Trigonal Ti2Ru3Ga from first principles

The starting structure is a guess, made by putting other elements into another crystal's structure, and relaxing or resizing it with learned potentials.

We optimised the atoms and lattice with plane-wave r2SCAN in our DFT code, keeping the symmetry. We then ran the hybrid HSE06 (our DFT code) on the result. For comparison we relaxed it with PBEsol (our DFT code) and the machine-learned potential MACE-MPA-0.

Computing times, on virtual CPUs of a shared AMD EPYC server
Method | k-points | One run
r2SCAN (our DFT code) | 8×8×3 | 44 s on 1 CPU
r2SCAN (VASP) | 8×8×3 | not given
PBEsol (our DFT code) | 8×8×3 | 30 s on 1 CPU
MS-B86bl (VASP) | 8×8×3 | not given
r2SCAN+SOC (our DFT code) | 8×8×3 | 68 s on 2 CPUs
HSE06 (our DFT code) | 8×8×3 | 51 s on 8 CPUs
MACE-MPA-0 | n/a | under 1 s on 1 CPU
One run is the wall time to compute the 12-atom cell from scratch, at fixed geometry with those k-points, plus any analysis of its bands, orbitals and charges, which differs between methods.

HSE06 tends to make a metal's bands too wide and its moments too large, so a GGA is often nearer to measurement. The density of states is a broadened average over interpolated bands, and can be 20% or more from the value at the Fermi level itself.

data_Ti2Ru3Ga
_symmetry_space_group_name_H-M 'P-3m1'
_symmetry_Int_Tables_number 164
_cell_length_a 4.304
_cell_length_b 4.304
_cell_length_c 10.516
_cell_angle_alpha 90
_cell_angle_beta 90
_cell_angle_gamma 120
loop_
_atom_site_label
_atom_site_fract_x
_atom_site_fract_y
_atom_site_fract_z
Ti1 0 0 0
Ti2 0 0 0.5
Ti3 0.6667 0.3333 0.176
Ga1 0.3333 0.6667 0.3334
Ru1 0 0 0.247
Ru2 0.6667 0.3333 0.4183
Ru3 0.3333 0.6667 0.0825

Property | r2SCAN | HSE06 | PBEsol | MACE-MPA-0
Formation energy (eV/atom) | −0.762 | n/a | −0.681 | −0.705
Volume per atom (Å³) | 14.06 | n/a | 13.83 | 14.28
Bulk modulus (GPa) | n/a | n/a | 234 | 231
Density of states within 0.4 eV of E_F (states/eV per atom) | 0.55 | 0.41 | 0.58 | n/a
Shear modulus (GPa) | n/a | n/a | 101 | 121
Debye temperature from elasticity (K) | n/a | n/a | 455 | 499
Highest phonon at Γ (cm⁻¹) | n/a | n/a | 293 | 280

It has no band gap in r2SCAN, and the states at the Fermi level are mainly Ru d and Ti d. It has none in HSE06 either.

At 0 K, PBEsol finds no imaginary vibration at the zone centre.